Relaxed structures from a DFT study of these cases:
- the reaction Li* + CH3CN(g) → Li(CH3CN)* at a top Li atom (originally bonded to 5 F) on LiF(100)
- the reaction Li(CH3CN)* + F* → Li vacancy + LiF(CH3CN)(g) at a top Li atom (originally bonded to 5 F) on LiF(100)
- the reaction Li* + F* → Li vacancy + LiF(g) at a top Li atom (originally bonded to 5 F) on LiF(100)
- the reaction Li* + F* + CH3CN(g) → Li vacancy + LiF(CH3CN)(g) at a top Li atom (originally bonded to 5 F) on LiF(100)
- the etch reaction LiF(s) + CH3CN(g) → LiF(CH3CN)(g) of bulk LiF (Fm-3m)
- a top Li atom (originally bonded to 5 F) carrying 1 CH3CN on LiF(100)

They can include metastable forms and reference structures, such as a clean host or a free molecule. Learned potentials proposed many of the starting structures, and made any amorphous part.

A slab (2 C, 75 F, 3 H, 75 Li and 1 N atoms), relaxed in r2SCAN+rVV10 with the first 60 atoms held:
156
Lattice="11.5842 0 0 -5.4514 10.2214 0 0 0 27.5" pbc="T T F"
F 0 0 6
F 2.726 0.682 6
F 5.452 1.363 6
F 8.177 2.044 6
F -0.681 2.726 6
F 2.045 3.407 6
F 4.77 4.088 6
F 7.496 4.77 6
F -1.363 5.451 6
F 1.363 6.133 6
F 4.089 6.814 6
F 6.814 7.496 6
F -2.044 8.177 6
F 0.682 8.859 6
F 3.407 9.54 6
Li 7.155 0.34 6.057
Li 9.881 1.022 6.057
Li 1.022 1.703 6.057
Li 3.748 2.385 6.057
Li 6.473 3.066 6.057
Li 9.199 3.748 6.058
Li 0.341 4.429 6.057
Li 3.066 5.111 6.057
Li 5.792 5.792 6.057
Li -3.066 6.473 6.057
Li -0.341 7.155 6.058
Li 2.385 7.836 6.057
Li 5.111 8.518 6.057
Li -3.748 9.199 6.057
Li -1.022 9.881 6.058
Li 0 0 7.998
F 7.155 0.341 8.009
Li 2.725 0.681 7.998
F 9.881 1.022 8.008
Li 5.451 1.363 7.999
F 1.023 1.704 8.008
Li 8.177 2.044 7.998
F 3.748 2.385 8.009
Li -0.682 2.725 7.998
F 6.474 3.067 8.008
Li 2.044 3.407 7.998
F 9.2 3.748 8.008
Li 4.77 4.088 7.998
F 0.341 4.429 8.008
Li 7.495 4.77 7.998
F 3.067 5.111 8.009
Li -1.363 5.451 7.998
F 5.793 5.792 8.008
Li 1.363 6.133 7.998
F -3.066 6.474 8.008
Li 4.088 6.814 7.998
F -0.34 7.155 8.008
Li 6.814 7.495 7.998
F 2.385 7.837 8.009
Li -2.045 8.177 7.998
F 5.111 8.518 8.008
Li 0.681 8.858 7.998
F -3.747 9.199 8.008
Li 3.407 9.54 7.998
F -1.022 9.881 8.008
F 0.001 0 9.993
Li 7.155 0.341 9.992
F 2.726 0.681 9.992
Li 9.88 1.022 9.992
F 5.452 1.361 9.995
Li 1.023 1.704 9.991
F 8.176 2.044 9.993
Li 3.75 2.387 9.992
F -0.681 2.726 9.993
Li 6.472 3.067 9.994
F 2.043 3.408 9.993
Li 9.197 3.748 9.99
F 4.771 4.09 9.996
Li 0.343 4.43 9.991
F 7.496 4.77 9.994
Li 3.068 5.111 9.995
F -1.361 5.452 9.991
Li 5.792 5.793 9.999
F 1.362 6.133 9.995
Li -3.068 6.474 9.989
F 4.091 6.814 9.997
Li -0.339 7.155 9.99
F 6.815 7.496 9.996
Li 2.388 7.835 9.995
F -2.043 8.177 9.992
Li 5.111 8.516 9.994
F 0.681 8.858 9.993
Li -3.749 9.198 9.992
F 3.408 9.54 9.994
Li -1.021 9.882 9.99
Li 11.581 -0.001 11.986
F 7.155 0.341 11.978
Li 2.726 0.686 11.983
F 9.88 1.024 11.977
Li 5.452 1.367 11.989
F 1.021 1.703 11.977
Li 8.174 2.043 11.986
F 3.745 2.381 11.974
Li -0.678 2.723 11.984
F 6.478 3.065 11.979
Li 2.049 3.411 11.989
F 9.203 3.75 11.973
Li 4.773 4.098 11.999
F 0.338 4.43 11.98
Li 7.479 4.771 11.996
F 3.063 5.11 11.978
Li -1.357 5.447 11.978
F 5.797 5.793 11.995
Li 1.371 6.133 11.99
F -3.059 6.475 11.969
Li 4.095 6.808 12.001
F -0.345 7.154 11.983
Li 6.801 7.488 11.997
F 2.381 7.839 11.974
Li -2.042 8.183 11.977
F 5.114 8.522 11.979
Li 0.685 8.86 11.987
F -3.744 9.199 11.975
Li 3.409 9.537 11.989
F -1.024 9.877 11.979
Li 7.157 0.34 13.929
Li 9.88 1.019 13.928
Li 1.022 1.707 13.927
Li 3.75 2.391 13.931
Li 6.468 3.071 13.936
Li 9.201 3.734 13.906
Li 0.349 4.428 13.928
Li -3.064 6.473 13.864
Li -0.33 7.158 13.924
Li 2.392 7.833 13.931
Li 5.107 8.51 13.938
Li -3.755 9.214 13.904
Li -1.018 9.886 13.925
F 0.001 0.003 13.989
F 2.725 0.678 13.988
F 5.453 1.358 13.985
F 8.18 2.044 13.989
F -0.684 2.729 13.99
F 2.039 3.405 13.989
F 4.765 4.07 13.962
F 7.523 4.768 13.989
Li 3.079 5.112 13.953
F -1.367 5.452 14.014
F 1.358 6.133 13.99
F 4.076 6.827 13.963
F 6.838 7.511 13.988
F -2.046 8.174 14.012
F 0.68 8.857 13.99
F 3.406 9.544 13.989
Li 5.757 5.782 14.06
H -2.713 5.628 16.282
H -3.134 7.349 16.294
N 5.742 5.773 16.506
C 6.856 6.044 16.632
C -3.331 6.386 16.768
H -3.056 6.446 17.821

A slab (2 C, 75 F, 3 H, 75 Li and 1 N atoms), relaxed in r2SCAN+rVV10 with the first 60 atoms held:
156
Lattice="11.5842 0 0 -5.4514 10.2214 0 0 0 27.5" pbc="T T F"
F 0 0 6
F 2.726 0.682 6
F 5.452 1.363 6
F 8.177 2.044 6
F -0.681 2.726 6
F 2.045 3.407 6
F 4.77 4.088 6
F 7.496 4.77 6
F -1.363 5.451 6
F 1.363 6.133 6
F 4.089 6.814 6
F 6.814 7.496 6
F -2.044 8.177 6
F 0.682 8.859 6
F 3.407 9.54 6
Li 7.155 0.34 6.057
Li 9.881 1.022 6.057
Li 1.022 1.703 6.057
Li 3.748 2.385 6.057
Li 6.473 3.066 6.057
Li 9.199 3.748 6.058
Li 0.341 4.429 6.057
Li 3.066 5.111 6.057
Li 5.792 5.792 6.057
Li -3.066 6.473 6.057
Li -0.341 7.155 6.058
Li 2.385 7.836 6.057
Li 5.111 8.518 6.057
Li -3.748 9.199 6.057
Li -1.022 9.881 6.058
Li 0 0 7.998
F 7.155 0.341 8.009
Li 2.725 0.681 7.998
F 9.881 1.022 8.008
Li 5.451 1.363 7.999
F 1.023 1.704 8.008
Li 8.177 2.044 7.998
F 3.748 2.385 8.009
Li -0.682 2.725 7.998
F 6.474 3.067 8.008
Li 2.044 3.407 7.998
F 9.2 3.748 8.008
Li 4.77 4.088 7.998
F 0.341 4.429 8.008
Li 7.495 4.77 7.998
F 3.067 5.111 8.009
Li -1.363 5.451 7.998
F 5.793 5.792 8.008
Li 1.363 6.133 7.998
F -3.066 6.474 8.008
Li 4.088 6.814 7.998
F -0.34 7.155 8.008
Li 6.814 7.495 7.998
F 2.385 7.837 8.009
Li -2.045 8.177 7.998
F 5.111 8.518 8.008
Li 0.681 8.858 7.998
F -3.747 9.199 8.008
Li 3.407 9.54 7.998
F -1.022 9.881 8.008
F 0 0 9.994
Li 7.155 0.34 9.993
F 2.726 0.681 9.994
Li 9.88 1.021 9.992
F 5.451 1.362 9.995
Li 1.023 1.704 9.992
F 8.177 2.044 9.993
Li 3.749 2.388 9.995
F -0.681 2.726 9.993
Li 6.473 3.068 9.995
F 2.044 3.407 9.994
Li 9.197 3.748 9.992
F 4.771 4.089 9.996
Li 0.343 4.429 9.992
F 7.496 4.77 9.994
Li 3.068 5.111 9.996
F -1.361 5.452 9.992
Li 5.791 5.792 9.999
F 1.362 6.133 9.994
Li -3.069 6.473 9.99
F 4.089 6.814 9.996
Li -0.339 7.155 9.991
F 6.814 7.496 9.994
Li 2.387 7.835 9.995
F -2.043 8.178 9.992
Li 5.11 8.516 9.994
F 0.68 8.858 9.994
Li -3.749 9.198 9.992
F 3.407 9.54 9.994
Li -1.022 9.882 9.992
Li 11.582 -0.001 11.986
F 7.154 0.34 11.978
Li 2.727 0.686 11.986
F 9.881 1.024 11.978
Li 5.452 1.367 11.99
F 1.022 1.703 11.979
Li 8.174 2.043 11.986
F 3.746 2.38 11.977
Li -0.679 2.723 11.983
F 6.477 3.064 11.98
Li 2.05 3.41 11.991
F 9.202 3.75 11.975
Li 4.774 4.1 12
F 0.337 4.43 11.98
Li 7.478 4.772 11.995
F 3.062 5.109 11.98
Li -1.358 5.448 11.978
F 5.797 5.793 11.989
Li 1.371 6.132 11.991
F -3.06 6.476 11.969
Li 4.097 6.806 12
F -0.345 7.154 11.983
Li 6.799 7.485 11.994
F 2.38 7.839 11.976
Li -2.042 8.182 11.979
F 5.113 8.522 11.979
Li 0.685 8.859 11.988
F -3.744 9.199 11.976
Li 3.408 9.536 11.99
F -1.023 9.877 11.981
Li 7.157 0.341 13.929
Li 9.88 1.018 13.927
Li 1.022 1.707 13.927
Li 3.751 2.391 13.932
Li 6.467 3.071 13.938
Li 9.201 3.733 13.905
Li 0.349 4.428 13.927
Li -3.069 6.475 13.866
Li -0.331 7.156 13.924
Li 2.39 7.834 13.932
Li 5.107 8.509 13.938
Li -3.753 9.21 13.908
Li -1.017 9.886 13.929
F 0 0.003 13.992
F 2.725 0.678 13.989
F 5.453 1.357 13.992
F 8.179 2.045 13.991
F -0.683 2.728 13.991
F 2.04 3.404 13.991
F 4.765 4.072 13.966
F 7.522 4.768 13.992
Li 3.078 5.113 13.954
F -1.368 5.453 14.013
F 1.357 6.131 13.992
F 4.075 6.827 13.964
F 6.837 7.512 13.993
F -2.046 8.173 14.015
F 0.679 8.857 13.993
F 3.406 9.545 13.99
Li 5.755 5.784 14.079
H -2.723 5.675 16.292
H -3.159 7.391 16.329
N 5.731 5.781 16.505
C 6.841 6.065 16.639
C -3.35 6.419 16.787
H -3.08 6.463 17.842

A slab (2 C, 75 F, 3 H, 75 Li and 1 N atoms), relaxed in r2SCAN+rVV10 with the first 60 atoms held:
156
Lattice="11.5842 0 0 -5.4514 10.2214 0 0 0 27.5" pbc="T T F"
F 0 0 6
F 2.726 0.682 6
F 5.452 1.363 6
F 8.177 2.044 6
F -0.681 2.726 6
F 2.045 3.407 6
F 4.77 4.088 6
F 7.496 4.77 6
F -1.363 5.451 6
F 1.363 6.133 6
F 4.089 6.814 6
F 6.814 7.496 6
F -2.044 8.177 6
F 0.682 8.859 6
F 3.407 9.54 6
Li 7.155 0.34 6.057
Li 9.881 1.022 6.057
Li 1.022 1.703 6.057
Li 3.748 2.385 6.057
Li 6.473 3.066 6.057
Li 9.199 3.748 6.058
Li 0.341 4.429 6.057
Li 3.066 5.111 6.057
Li 5.792 5.792 6.057
Li -3.066 6.473 6.057
Li -0.341 7.155 6.058
Li 2.385 7.836 6.057
Li 5.111 8.518 6.057
Li -3.748 9.199 6.057
Li -1.022 9.881 6.058
Li 0 0 7.998
F 7.155 0.341 8.009
Li 2.725 0.681 7.998
F 9.881 1.022 8.008
Li 5.451 1.363 7.999
F 1.023 1.704 8.008
Li 8.177 2.044 7.998
F 3.748 2.385 8.009
Li -0.682 2.725 7.998
F 6.474 3.067 8.008
Li 2.044 3.407 7.998
F 9.2 3.748 8.008
Li 4.77 4.088 7.998
F 0.341 4.429 8.008
Li 7.495 4.77 7.998
F 3.067 5.111 8.009
Li -1.363 5.451 7.998
F 5.793 5.792 8.008
Li 1.363 6.133 7.998
F -3.066 6.474 8.008
Li 4.088 6.814 7.998
F -0.34 7.155 8.008
Li 6.814 7.495 7.998
F 2.385 7.837 8.009
Li -2.045 8.177 7.998
F 5.111 8.518 8.008
Li 0.681 8.858 7.998
F -3.747 9.199 8.008
Li 3.407 9.54 7.998
F -1.022 9.881 8.008
F -0.001 0.001 9.992
Li 7.156 0.34 9.995
F 2.726 0.682 9.992
Li 9.878 1.022 9.993
F 5.451 1.362 9.994
Li 1.024 1.706 9.992
F 8.177 2.043 9.994
Li 3.75 2.39 9.995
F -0.68 2.726 9.993
Li 6.473 3.067 9.995
F 2.044 3.408 9.994
Li 9.198 3.747 9.994
F 4.77 4.088 9.994
Li 0.343 4.43 9.993
F 7.496 4.769 9.992
Li 3.07 5.111 9.998
F -1.36 5.452 9.991
Li 5.79 5.791 10
F 1.363 6.133 9.995
Li -3.068 6.472 9.99
F 4.088 6.814 9.995
Li -0.339 7.155 9.992
F 6.814 7.496 9.993
Li 2.387 7.833 9.999
F -2.042 8.178 9.991
Li 5.109 8.515 9.995
F 0.681 8.858 9.995
Li -3.75 9.198 9.99
F 3.407 9.54 9.994
Li -1.021 9.882 9.991
Li 11.578 0.004 11.979
F 7.152 0.339 11.981
Li 2.728 0.689 11.978
F 9.881 1.022 11.978
Li 5.453 1.37 11.989
F 1.021 1.703 11.98
Li 8.174 2.044 11.991
F 3.746 2.381 11.978
Li -0.68 2.725 11.987
F 6.475 3.062 11.979
Li 2.05 3.413 11.995
F 9.202 3.749 11.975
Li 4.779 4.101 12.004
F 0.339 4.433 11.981
Li 7.475 4.77 11.993
F 3.064 5.11 11.984
Li -1.356 5.446 11.98
F 5.794 5.793 11.984
Li 1.372 6.129 11.995
F -3.059 6.478 11.967
Li 4.102 6.804 12.004
F -0.345 7.158 11.984
Li 6.799 7.482 11.993
F 2.383 7.837 11.983
Li -2.043 8.18 11.977
F 5.112 8.522 11.979
Li 0.686 8.86 11.991
F -3.742 9.204 11.971
Li 3.404 9.537 11.993
F -1.025 9.876 11.984
Li 7.154 0.345 13.937
Li 9.879 1.021 13.93
Li 1.019 1.712 13.928
Li 3.751 2.391 13.936
Li 6.469 3.077 13.944
Li 9.196 3.74 13.92
Li 0.343 4.427 13.935
Li -3.073 6.45 13.868
Li -0.329 7.149 13.922
Li 2.392 7.835 13.939
Li 5.108 8.509 13.926
Li -3.757 9.219 13.889
Li -1.016 9.888 13.926
F -0.002 0.005 13.995
F 2.724 0.679 13.996
F 5.452 1.358 13.994
F 8.178 2.044 13.99
F -0.682 2.728 13.991
F 2.039 3.405 13.994
F 4.762 4.072 13.976
F 7.515 4.765 13.969
Li 3.08 5.113 13.952
F -1.365 5.456 13.999
F 1.36 6.133 13.994
F 4.082 6.825 13.982
F 6.84 7.525 13.973
F -2.05 8.172 14.032
F 0.677 8.857 14
F 3.406 9.543 13.991
Li 5.773 5.774 14.116
H -3.028 7.69 16.18
N 5.996 5.899 16.444
C 6.888 6.566 16.74
C -3.569 7.402 17.086
H -3.913 8.306 17.589
H -2.89 6.865 17.748

A molecule (2 C, 1 F, 3 H, 1 Li and 1 N atoms), relaxed in r2SCAN+rVV10:
8
pbc="F F F"
Li -1.457 1.902 1.628
F -2.303 2.929 2.517
N -0.425 0.58 0.493
C 0.15 -0.176 -0.154
C 0.87 -1.126 -0.965
H 1.4 -0.605 -1.762
H 1.591 -1.666 -0.351
H 0.173 -1.838 -1.406
